Relaxed crystal structures

K4Fe2O5 (P21/c), relaxed in r2SCAN:
{"group": "P2_1/c", "cell": {"a": 6.383, "b": 5.908, "c": 9.938, "beta": 103.25}, "sites": [["K", "4e", 0.2312, 0.1213, 0.482], ["K", "4e", 0.4008, 0.5908, 0.6629], ["Fe", "4e", 0.0935, 0.6132, 0.3451], ["O", "2a", 0, 0, 0], ["O", "4e", 0.0953, 0.1441, 0.7294], ["O", "4e", 0.3635, 0.7322, 0.4034]]}

K4Fe2O5 (P21/c), relaxed in r2SCAN:
{"group": "P2_1/n", "cell": {"a": 6.855, "b": 5.954, "c": 18.048, "beta": 90.44}, "sites": [["Fe", "4e", 0.393, 0.4655, 0.3468], ["Fe", "4e", 0.396, 0.4658, 0.1538], ["O", "4e", 0.5019, 0.497, 0.2507], ["O", "4e", 0.5911, 0.552, 0.4104], ["O", "4e", 0.5935, 0.5508, 0.0908], ["O", "4e", 0.3103, 0.1701, 0.3701], ["O", "4e", 0.1872, 0.6701, 0.3694], ["K", "4e", 0.6093, 0.9252, 0.3314], ["K", "4e", 0.6166, 0.9264, 0.168], ["K", "4e", 0.3663, 0.7773, 0.5002], ["K", "4e", 0.1331, 0.276, 0.5]]}

GeV2O7 (Pa-3), relaxed in r2SCAN:
{"group": "Pa-3", "cell": {"a": 8.364}, "sites": [["Ge", "4a", 0, 0, 0], ["V", "8c", 0.3783, 0.3783, 0.3783], ["O", "4b", 0.5, 0.5, 0.5], ["O", "24d", 0.0631, 0.6867, 0.3964]]}
